Relaxed point defects in ZrTiN (Pmmn)

Each is one defect in a periodic cell, named by the atoms that it adds and removes. Nearby atoms may have rearranged, and its site needn't be the most stable one. Unless it was free, the lattice is the bulk crystal's, which may come from another functional.

One interstitial H atom (HN12Ti12Zr12), relaxed in r2SCAN with the lattice free:
37
Lattice="0 0 -13.2996 0 -4.0981 -19.9494 -9.5673 0 0" pbc="T T T"
Zr -8.794 -3 -25.577
Zr -5.607 -2.987 -25.584
Zr -2.42 -3 -25.577
N -7.201 -3.021 -23.972
N -4.013 -3.021 -23.972
N -0.823 -3.02 -23.985
Ti -8.797 -3.024 -22.578
Ti -5.607 -3.021 -22.577
Ti -2.417 -3.024 -22.578
Zr -5.607 -3.057 -18.935
Zr -8.794 -3.045 -18.928
Zr -2.42 -3.045 -18.928
N -7.201 -3.023 -17.322
N -4.013 -3.023 -17.322
N -0.823 -3.024 -17.335
Ti -7.207 -0.973 -17.198
Ti -4.007 -0.973 -17.198
Ti -0.823 -0.973 -17.198
Ti -8.797 -3.02 -15.928
Ti -5.607 -3.023 -15.927
Ti -2.417 -3.02 -15.928
N -8.807 -0.973 -15.805
N -5.607 -0.973 -15.809
N -2.407 -0.973 -15.805
Zr -7.208 -0.973 -14.204
Zr -4.006 -0.973 -14.204
Zr -0.823 -0.973 -14.203
H -5.607 -0.973 -12.9
Ti -7.211 -0.973 -10.51
Ti -4.003 -0.973 -10.51
Ti -0.823 -0.973 -10.526
N -8.794 -0.973 -9.115
N -5.607 -0.973 -9.121
N -2.419 -0.973 -9.115
Zr -7.199 -0.973 -7.514
Zr -4.015 -0.973 -7.514
Zr -0.823 -0.973 -7.53

One interstitial Be atom (BeN24Ti24Zr24), relaxed in r2SCAN with the lattice free:
73
Lattice="0 -8.2468 -6.6682 0 -8.2468 6.6681 -9.5518 0 6.6682" pbc="T T T"
N -0.773 -7.262 -4.094
Ti -0.793 -9.322 -3.933
Ti -2.358 -7.218 -2.715
N -2.382 -9.286 -2.555
Zr -0.793 -13.408 -0.986
Zr -3.957 -9.285 -0.962
Zr -0.777 -9.239 -0.973
Zr -3.966 -5.161 -0.961
Zr -0.777 -5.161 -0.966
Zr -2.345 -15.454 0.954
Zr -5.539 -11.352 0.953
Zr -2.345 -11.362 0.954
Zr -8.733 -7.5 1.007
Zr -5.569 -7.208 0.954
Zr -2.375 -7.218 0.953
Zr -2.375 -3.105 0.953
N -3.94 -15.472 2.542
N -3.94 -11.344 2.542
N -3.974 -7.225 2.542
N -3.974 -3.097 2.542
N -7.135 -11.359 2.56
N -0.773 -11.307 2.574
N -7.141 -7.262 2.574
N -0.779 -7.21 2.56
N -7.141 -3.06 2.574
N -0.779 -3.113 2.56
Ti -7.129 -13.408 2.699
Ti -3.934 -13.408 2.704
Ti -0.732 -13.408 2.674
Ti -7.121 -9.322 2.735
Ti -3.957 -9.285 2.702
Ti -0.793 -9.248 2.735
Ti -7.182 -5.161 2.674
Ti -3.98 -5.161 2.704
Ti -0.785 -5.161 2.699
Ti -3.957 -1.038 2.702
Ti -5.53 -15.462 3.949
Ti -5.53 -11.354 3.949
Ti -8.733 -11.345 3.95
Ti -2.384 -7.215 3.949
Ti -2.384 -3.108 3.949
Ti -2.358 -11.351 3.953
Ti -8.733 -7.234 3.977
Ti -5.556 -7.218 3.953
Ti -8.733 -3.088 3.977
Ti -5.556 -3.105 3.953
N -8.733 -13.408 4.105
N -5.543 -13.408 4.085
N -2.364 -13.408 4.11
N -8.733 -9.291 4.108
N -5.532 -9.286 4.113
N -2.382 -9.283 4.113
N -8.733 -5.161 4.096
N -5.55 -5.161 4.11
N -2.371 -5.161 4.085
N -5.532 -1.036 4.113
Zr -7.121 -13.408 5.682
Zr -3.957 -9.285 5.706
Zr -0.777 -9.33 5.695
Zr -7.137 -9.239 5.695
Zr -7.137 -5.161 5.702
Zr -3.948 -5.161 5.708
Zr -7.137 -1.083 5.695
Be -8.733 -13.408 7.507
Zr -5.569 -11.362 7.622
Zr -8.733 -7.246 7.622
Zr -5.539 -7.218 7.621
Zr -8.733 -3.076 7.622
Zr -8.733 -11.069 7.675
N -7.135 -7.21 9.228
Ti -7.121 -9.248 9.403
Ti -8.733 -7.225 10.618
N -8.733 -9.278 10.776

One interstitial O atom (N24OTi24Zr24), relaxed in r2SCAN with the lattice free:
73
Lattice="0 -8.2367 -6.6005 0 -8.2367 6.6005 -9.5513 0 6.6005" pbc="T T T"
N -0.804 -7.176 -4.063
Ti -0.775 -9.249 -4.001
Ti -2.394 -7.199 -2.675
N -2.387 -9.249 -2.547
Zr -0.801 -9.249 -0.956
Zr -0.81 -13.342 -0.931
Zr -3.991 -9.249 -0.922
Zr -0.81 -5.156 -0.931
Zr -3.988 -5.131 -0.922
Zr -2.421 -15.375 0.949
Zr -5.556 -11.36 0.949
O -8.764 -9.249 0.872
Zr -5.556 -7.139 0.949
Zr -2.421 -3.123 0.949
Zr -2.389 -11.285 0.96
Zr -2.389 -7.213 0.96
Zr -8.764 -7.033 0.967
N -7.173 -11.322 2.537
N -7.173 -7.176 2.537
N -0.804 -3.086 2.537
N -3.997 -15.427 2.556
N -3.98 -11.308 2.556
N -0.801 -11.301 2.565
Ti -7.202 -9.249 2.6
N -3.98 -7.19 2.556
N -0.801 -7.198 2.565
N -7.175 -3.064 2.565
N -3.997 -3.071 2.556
Ti -7.166 -13.384 2.7
Ti -3.988 -13.368 2.693
Ti -0.811 -13.351 2.7
Ti -3.978 -9.249 2.699
Ti -0.8 -9.249 2.725
Ti -7.166 -5.114 2.7
Ti -3.988 -5.131 2.693
Ti -0.811 -5.148 2.7
Ti -3.999 -1.012 2.699
Ti -8.764 -11.312 3.935
Ti -5.583 -11.3 3.925
Ti -8.764 -7.187 3.935
Ti -5.583 -7.199 3.925
Ti -2.394 -3.063 3.925
Ti -5.582 -15.428 3.956
Ti -2.395 -11.307 3.956
N -8.764 -9.249 4.013
Ti -2.395 -7.192 3.956
Ti -8.764 -3.074 3.961
Ti -5.582 -3.07 3.956
N -8.764 -13.367 4.086
N -5.572 -13.361 4.083
N -2.405 -13.374 4.083
N -5.59 -9.249 4.054
N -2.381 -9.249 4.114
N -8.764 -5.131 4.086
N -5.572 -5.137 4.083
N -2.405 -5.125 4.083
N -5.596 -1.012 4.114
Zr -7.176 -9.249 5.644
Zr -7.167 -13.342 5.67
Zr -3.986 -9.249 5.678
Zr -0.775 -9.249 5.745
Zr -7.167 -5.156 5.67
Zr -3.988 -5.131 5.678
Zr -7.202 -1.012 5.745
Zr -8.764 -11.31 7.557
Zr -5.588 -11.285 7.56
Zr -8.764 -7.189 7.557
Zr -5.588 -7.213 7.56
Zr -8.764 -3.229 7.567
N -7.175 -7.198 9.166
Ti -7.177 -9.249 9.325
Ti -8.764 -7.187 10.561
N -8.764 -9.249 10.717

One interstitial F atom (FN24Ti24Zr24), relaxed in r2SCAN with the lattice free:
73
Lattice="0 -8.2218 -6.6398 0 -8.2218 6.6398 -9.5642 0 6.6398" pbc="T T T"
N -0.8 -7.186 -4.088
Ti -0.869 -9.232 -3.87
Ti -2.408 -7.17 -2.676
N -2.402 -9.232 -2.521
Zr -0.806 -13.325 -0.941
Zr -3.994 -9.232 -0.935
Zr -0.798 -9.232 -0.921
Zr -3.994 -5.121 -0.93
Zr -0.806 -5.14 -0.941
F -8.776 -9.232 0.761
Zr -2.41 -15.381 0.97
Zr -5.577 -11.306 0.97
Zr -2.395 -11.27 0.968
Zr -5.577 -7.159 0.97
Zr -2.395 -7.195 0.968
Zr -8.776 -6.922 0.951
Zr -2.41 -3.084 0.97
N -4.001 -15.397 2.569
N -7.188 -11.279 2.552
N -3.987 -11.289 2.569
N -0.802 -11.29 2.568
N -7.188 -7.186 2.552
N -3.987 -7.176 2.569
N -0.802 -7.175 2.568
N -7.185 -3.068 2.568
N -4.001 -3.067 2.569
N -0.8 -3.057 2.552
Ti -7.18 -13.345 2.718
Ti -3.994 -13.343 2.706
Ti -0.808 -13.342 2.718
Ti -3.974 -9.232 2.723
Ti -0.799 -9.232 2.714
Ti -7.18 -5.12 2.718
Ti -3.994 -5.121 2.706
Ti -0.808 -5.123 2.718
Ti -4.014 -1.011 2.723
Ti -7.118 -9.232 2.77
Ti -8.776 -11.283 3.947
Ti -8.776 -7.181 3.947
Ti -5.591 -15.393 3.964
Ti -5.58 -11.295 3.964
Ti -2.397 -11.293 3.964
Ti -5.58 -7.17 3.964
Ti -2.397 -7.171 3.964
Ti -8.776 -3.073 3.967
Ti -5.591 -3.072 3.964
Ti -2.408 -3.073 3.964
N -8.776 -13.338 4.107
N -5.572 -13.342 4.108
N -2.416 -13.344 4.108
N -8.776 -9.232 4.072
N -5.586 -9.232 4.119
N -2.393 -9.232 4.115
N -8.776 -5.127 4.107
N -5.572 -5.123 4.108
N -2.416 -5.12 4.108
N -5.595 -1.011 4.115
Zr -7.181 -13.325 5.699
Zr -7.189 -9.232 5.719
Zr -3.993 -9.232 5.704
Zr -0.82 -9.232 5.697
Zr -7.181 -5.14 5.699
Zr -3.994 -5.121 5.71
Zr -7.167 -1.011 5.697
Zr -8.776 -11.34 7.605
Zr -5.592 -11.27 7.608
Zr -5.592 -7.195 7.608
Zr -8.776 -7.125 7.605
Zr -8.776 -3.321 7.591
N -7.185 -7.175 9.207
Ti -7.188 -9.232 9.354
Ti -8.776 -7.17 10.607
N -8.776 -9.232 10.762

One interstitial C atom (CN24Ti24Zr24), relaxed in r2SCAN with the lattice free:
73
Lattice="0 -8.2482 -6.6117 0 -8.2482 6.6118 -9.5552 0 6.6118" pbc="T T T"
N -0.784 -7.254 -4.089
Ti -0.797 -9.32 -3.918
Ti -2.368 -7.208 -2.702
N -2.38 -9.279 -2.538
Zr -0.791 -9.241 -0.959
Zr -0.786 -5.162 -0.998
Zr -0.741 -13.41 -0.867
Zr -3.966 -9.286 -0.944
Zr -3.981 -5.162 -0.932
Zr -2.402 -15.54 0.936
Zr -5.563 -11.364 0.945
Zr -2.402 -11.28 0.936
Zr -5.53 -7.292 0.936
Zr -2.37 -7.208 0.945
Zr -2.37 -3.116 0.945
Zr -8.744 -7.368 0.97
N -3.97 -15.472 2.539
Ti -0.681 -13.41 2.515
N -3.97 -11.348 2.539
N -0.784 -11.318 2.523
N -7.149 -7.254 2.523
N -3.963 -7.224 2.539
Ti -7.252 -5.162 2.515
N -7.149 -3.07 2.523
N -3.963 -3.1 2.539
N -7.152 -11.364 2.553
N -0.78 -7.208 2.553
N -0.78 -3.116 2.553
Ti -7.146 -13.41 2.715
Ti -3.961 -13.41 2.683
Ti -7.135 -9.32 2.694
Ti -3.966 -9.286 2.688
Ti -0.797 -9.253 2.694
Ti -3.972 -5.162 2.683
Ti -0.786 -5.162 2.715
Ti -3.966 -1.038 2.688
Ti -5.552 -15.466 3.943
Ti -5.552 -11.355 3.943
Ti -2.368 -11.364 3.91
Ti -8.744 -11.344 3.938
Ti -8.744 -7.235 3.929
Ti -5.564 -7.208 3.91
Ti -2.381 -7.217 3.943
Ti -8.744 -3.089 3.928
Ti -5.564 -3.116 3.91
Ti -2.381 -3.107 3.943
N -2.378 -13.41 4.042
N -8.744 -5.162 3.998
N -5.554 -5.162 4.042
N -8.744 -13.41 4.113
N -5.567 -13.41 4.1
N -8.744 -9.289 4.072
N -5.553 -9.279 4.074
N -2.38 -9.293 4.074
N -2.366 -5.162 4.1
N -5.553 -1.045 4.074
Zr -7.146 -5.162 5.614
Zr -7.192 -13.41 5.745
Zr -3.966 -9.286 5.668
Zr -0.791 -9.332 5.653
Zr -7.142 -9.241 5.653
Zr -3.952 -5.162 5.68
Zr -7.142 -1.083 5.653
C -8.744 -13.41 7.471
Zr -5.53 -11.28 7.547
Zr -8.744 -11.204 7.581
Zr -8.744 -7.198 7.553
Zr -5.563 -7.208 7.557
Zr -8.744 -3.127 7.553
N -7.152 -7.208 9.165
Ti -7.135 -9.253 9.305
Ti -8.744 -7.228 10.55
N -8.744 -9.284 10.684
